Relaxed surfaces of LaCrCoSi2 (P4/nmm)

Miller indices refer to the conventional cell with roughly a = 4.0 Å, c = 10.5 Å. A slab's termination, or an adsorbate's site, needn't be the most stable one. Unless it was free, the lattice is the bulk crystal's, which may come from another functional.

A (001) slab (4 Co, 4 Cr, 4 La and 8 Si atoms, net moment 0.3 μB), relaxed in r2SCAN with the first 10 atoms held:
20
Lattice="4.1076 0 0 0 4.1017 0 0 0 34.87" pbc="T T F"
Si 3.081 3.076 12.555
Cr 3.081 1.025 14.017
Cr 1.027 3.076 14.026
Si 1.027 1.025 15.487
La 3.081 3.076 16.747
Si 1.027 1.025 18.123
Co 3.081 1.025 19.172
Co 1.027 3.076 19.174
Si 3.081 3.076 20.222
La 1.027 1.025 21.599
Si 1.027 1.025 7.998
Co 3.081 1.025 8.889
Co 1.027 3.076 8.9
Si 3.081 3.076 9.914
La 1.027 1.025 11.299
Si 3.081 3.076 22.852
Cr 3.081 1.025 24.317
Cr 1.027 3.076 24.32
Si 1.027 1.025 25.805
La 3.081 3.076 26.823

A (001) slab (8 Co, 8 Cr, 8 La and 16 Si atoms, net moment 0.5 μB), relaxed in r2SCAN with the first 22 atoms held:
40
Lattice="5.8049 0 0 -0.0084 5.8049 0 0 0 36.2462" pbc="T T F"
La 1.451 0 12.672
La 4.349 2.902 12.672
Si 4.354 0 13.931
Si 1.447 2.902 13.931
Cr -0.002 1.451 15.393
Cr 2.9 1.451 15.402
Cr -0.006 4.354 15.402
Cr 2.896 4.354 15.393
Si 1.451 0 16.864
Si 4.349 2.902 16.864
La 4.354 0 18.123
La 1.447 2.902 18.123
Si 1.451 0 19.499
Si 4.349 2.902 19.499
Co -0.002 1.451 20.548
Co 2.9 1.451 20.55
Co -0.006 4.354 20.55
Co 2.896 4.354 20.548
Si 4.354 0 21.599
Si 1.447 2.902 21.599
La 1.451 0 22.975
La 4.349 2.902 22.975
La 4.354 0 8.124
Si 1.451 0 9.254
Si 4.349 2.902 9.254
Co 0.007 1.46 10.241
Co 2.888 4.345 10.241
Co 2.887 1.464 10.251
Co 0.007 4.341 10.251
Si 4.354 0 11.307
Si 1.447 2.902 11.339
Si 4.354 0 24.168
Si 1.447 2.902 24.332
Cr 2.956 1.396 25.701
Cr 5.747 1.395 25.698
Cr 2.952 4.41 25.698
Cr 5.743 4.409 25.701
Si 1.451 0 27.112
Si 4.349 2.902 27.112
La 1.447 2.902 28.153

A (103) slab (16 Co, 16 Cr, 16 La and 32 Si atoms), relaxed in r2SCAN:
80
Lattice="4.1017 0 0 0 32.1252 0 0 0 24.8631" pbc="T T F"
Si 1.025 1.705 8.042
Cr 1.025 4.208 7.976
Si 1.025 17.767 8.042
Cr 1.025 20.271 7.976
Co 3.076 12.18 8.161
Co 3.076 28.243 8.161
La 3.076 15.484 8.346
La 3.076 31.547 8.346
Si 3.076 10.019 8.518
Si 3.076 26.082 8.518
La 1.025 7.629 8.63
La 1.025 23.691 8.63
Si 1.025 12.997 8.733
Si 1.025 29.06 8.733
Si 3.076 5.297 8.919
Si 3.076 21.36 8.919
Cr 3.076 2.684 9.065
Cr 3.076 18.747 9.065
Co 1.025 10.719 9.201
Co 1.025 26.781 9.201
Cr 1.025 1.075 10.472
Co 3.076 9.102 10.537
Cr 1.025 17.138 10.472
Co 3.076 25.165 10.537
Si 1.025 14.638 10.642
Si 1.025 30.7 10.642
Si 3.076 6.839 10.945
Si 3.076 22.902 10.945
La 3.076 12.252 11.064
La 3.076 28.315 11.064
La 1.025 4.427 11.195
La 1.025 20.49 11.195
Si 1.025 9.783 11.33
Si 1.025 25.846 11.33
Si 3.076 2.059 11.529
Si 3.076 18.121 11.529
Cr 3.076 15.598 11.744
Cr 3.076 31.66 11.744
Co 1.025 7.536 11.758
Co 1.025 23.599 11.758
Co 3.076 5.987 13.105
Cr 1.025 13.989 13.119
Co 3.076 22.05 13.105
Cr 1.025 30.051 13.119
Si 1.025 11.465 13.334
Si 1.025 27.527 13.334
Si 3.076 3.74 13.533
Si 3.076 19.803 13.533
La 3.076 9.097 13.668
La 3.076 25.159 13.668
La 1.025 1.271 13.799
La 1.025 17.334 13.799
Si 1.025 6.684 13.918
Si 1.025 22.747 13.918
Si 3.076 14.948 14.221
Si 3.076 31.011 14.221
Co 1.025 4.422 14.326
Co 1.025 20.484 14.326
Cr 3.076 12.449 14.391
Cr 3.076 28.511 14.391
Co 3.076 2.805 15.662
Co 3.076 18.868 15.662
Cr 1.025 10.839 15.798
Cr 1.025 26.902 15.798
Si 1.025 8.226 15.944
Si 1.025 24.289 15.944
Si 3.076 0.527 16.13
Si 3.076 16.589 16.13
La 3.076 5.895 16.233
La 3.076 21.958 16.233
Si 1.025 3.505 16.345
Si 1.025 19.567 16.345
La 1.025 14.102 16.517
La 1.025 30.165 16.517
Co 1.025 1.343 16.702
Co 1.025 17.406 16.702
Si 3.076 11.819 16.821
Si 3.076 27.881 16.821
Cr 3.076 9.316 16.887
Cr 3.076 25.378 16.887

A (102) slab (16 Co, 16 Cr, 16 La and 32 Si atoms), relaxed in r2SCAN:
80
Lattice="4.1017 0 0 0 26.3548 0 0 0 28.1896" pbc="T T F"
Si 3.076 1.512 7.99
Si 3.076 14.689 7.99
Cr 1.025 8.761 8.604
La 1.025 12.284 8.568
Cr 1.025 21.938 8.604
La 1.025 25.462 8.568
Co 1.025 1.754 8.719
Co 1.025 14.932 8.719
Si 1.025 6.347 9.228
Si 1.025 19.524 9.228
Si 3.076 9.99 9.34
Si 3.076 23.167 9.34
La 3.076 4.047 9.838
La 3.076 17.225 9.838
Cr 3.076 7.466 9.997
Cr 3.076 20.643 9.997
Co 3.076 0.829 10.203
Co 3.076 14.006 10.203
Si 1.025 1.638 10.919
Si 1.025 14.815 10.919
Si 3.076 11.875 11.029
Si 3.076 25.053 11.029
Cr 1.025 6.103 11.698
Co 1.025 12.7 11.717
Cr 1.025 19.28 11.698
Co 1.025 25.878 11.717
La 1.025 9.548 11.754
La 1.025 22.726 11.754
Si 1.025 3.685 12.361
Si 1.025 16.863 12.361
Si 3.076 7.279 12.537
Si 3.076 20.456 12.537
La 3.076 1.445 13.28
Cr 3.076 4.846 13.267
Co 3.076 11.455 13.285
La 3.076 14.623 13.28
Cr 3.076 18.024 13.267
Co 3.076 24.632 13.285
Si 1.025 12.248 13.972
Si 1.025 25.425 13.972
Si 3.076 9.359 14.217
Si 3.076 22.536 14.217
Cr 1.025 3.583 14.922
La 1.025 6.984 14.91
Co 1.025 10.152 14.904
Cr 1.025 16.76 14.922
La 1.025 20.161 14.91
Co 1.025 23.329 14.904
Si 1.025 1.15 15.653
Si 1.025 14.328 15.653
Si 3.076 4.744 15.829
Si 3.076 17.921 15.829
La 3.076 12.058 16.435
La 3.076 25.235 16.435
Cr 3.076 2.326 16.492
Co 3.076 8.906 16.473
Cr 3.076 15.504 16.492
Co 3.076 22.084 16.473
Si 1.025 9.731 17.161
Si 1.025 22.908 17.161
Si 3.076 6.791 17.271
Si 3.076 19.969 17.271
Co 1.025 7.6 17.986
Co 1.025 20.778 17.986
Cr 1.025 0.963 18.192
Cr 1.025 14.14 18.192
La 1.025 4.382 18.352
La 1.025 17.559 18.352
Si 1.025 11.617 18.85
Si 1.025 24.794 18.85
Si 3.076 2.082 18.962
Si 3.076 15.26 18.962
Co 3.076 6.675 19.471
Co 3.076 19.852 19.471
La 3.076 9.322 19.621
Cr 3.076 12.846 19.585
La 3.076 22.499 19.621
Cr 3.076 26.023 19.585
Si 1.025 6.917 20.2
Si 1.025 20.095 20.2

A (104) slab (20 Co, 20 Cr, 20 La and 40 Si atoms, net moment 2.9 μB), relaxed in r2SCAN with the first 50 atoms held:
100
Lattice="4.1017 0 0 0 38.7873 0 0 0 28.8852" pbc="T T F"
Co 3.076 8.826 12.184
Cr 3.076 18.521 12.182
Co 3.076 28.22 12.184
Cr 3.076 37.915 12.182
Si 3.076 1.649 12.336
La 1.025 4.058 12.312
Si 3.076 21.043 12.336
La 1.025 23.452 12.312
Si 3.076 6.529 12.387
Si 3.076 25.923 12.387
Si 1.025 9.384 13.074
La 3.076 11.856 13.149
Si 1.025 14.265 13.125
Si 1.025 28.778 13.074
La 3.076 31.249 13.149
Si 1.025 33.658 13.125
Co 1.025 7.087 13.277
Cr 1.025 16.786 13.28
Co 1.025 26.481 13.277
Cr 1.025 36.18 13.28
Co 3.076 5.346 14.367
Cr 3.076 15.041 14.364
Co 3.076 24.74 14.367
Cr 3.076 34.435 14.364
La 1.025 0.578 14.494
Si 3.076 17.563 14.519
La 1.025 19.972 14.494
Si 3.076 36.956 14.519
Si 3.076 3.049 14.569
Si 3.076 22.443 14.569
Si 1.025 5.904 15.257
La 3.076 8.376 15.332
Si 1.025 10.785 15.307
Si 1.025 25.298 15.257
La 3.076 27.769 15.332
Si 1.025 30.178 15.307
Co 1.025 3.607 15.459
Cr 1.025 13.306 15.462
Co 1.025 23.001 15.459
Cr 1.025 32.7 15.462
Co 3.076 1.866 16.549
Cr 3.076 11.561 16.546
Co 3.076 21.26 16.549
Cr 3.076 30.955 16.546
Si 3.076 14.083 16.701
La 1.025 16.492 16.677
Si 3.076 33.476 16.701
La 1.025 35.885 16.677
Si 3.076 18.963 16.751
Si 3.076 38.356 16.751
Si 3.076 32.82 8.133
Co 3.076 35.016 8.063
La 1.025 30.525 8.168
Si 1.025 1.767 8.829
Si 1.025 35.751 8.779
La 3.076 38.251 8.766
Co 1.025 33.42 8.943
Cr 1.025 4.258 9.094
Cr 3.076 2.612 9.974
Co 3.076 31.657 10.045
Si 3.076 5.231 10.167
La 1.025 7.589 10.169
Co 3.076 12.186 10.244
Si 3.076 29.359 10.173
Si 3.076 10.002 10.311
La 1.025 27.051 10.334
La 3.076 15.388 10.943
Si 1.025 37.138 10.912
Si 1.025 12.9 10.962
Si 1.025 17.672 10.969
Si 1.025 32.274 10.953
La 3.076 34.718 10.983
Co 1.025 10.587 11.112
Co 1.025 29.936 11.077
Cr 1.025 0.841 11.151
Cr 1.025 20.14 11.256
Si 1.025 21.863 17.345
Co 1.025 19.681 17.394
Si 1.025 2.44 17.46
La 3.076 4.875 17.526
Si 1.025 7.267 17.498
La 3.076 24.25 17.488
Si 1.025 26.604 17.466
Co 1.025 0.153 17.616
Cr 1.025 9.779 17.63
Cr 1.025 29.208 17.681
Si 3.076 10.412 18.626
Cr 3.076 27.55 18.561
Cr 3.076 8.027 18.746
Co 3.076 37.144 18.709
Si 3.076 30.033 18.858
La 1.025 32.338 18.882
Si 3.076 34.826 18.864
Si 1.025 37.731 19.486
La 3.076 1.326 19.644
Co 1.025 35.548 19.584
Si 1.025 3.682 19.662
Cr 1.025 6.26 19.841
Cr 3.076 4.526 20.823
Si 3.076 6.945 20.868
